Relaxed crystal structures

Sr2MnWO6 (R-3), relaxed in r2SCAN:
{"group": "R-3", "cell": {"a": 5.697, "c": 13.733}, "sites": [["Sr", "6c", 0, 0, 0.2503], ["Mn", "3a", 0, 0, 0], ["W", "3b", 0, 0, 0.5], ["O", "18f", 0.1203, 0.3538, 0.0866]]}

Sr2MnZrO6 (C2/m), relaxed in r2SCAN:
{"group": "C2/m", "cell": {"a": 9.674, "b": 5.589, "c": 5.601, "beta": 125.34}, "sites": [["Sr", "4i", 0.2503, 0, 0.751], ["Mn", "2a", 0, 0, 0], ["Zr", "2d", 0, 0.5, 0.5], ["O", "4i", 0.2389, 0, 0.2717], ["O", "8j", 0.0166, 0.2393, 0.7778]]}
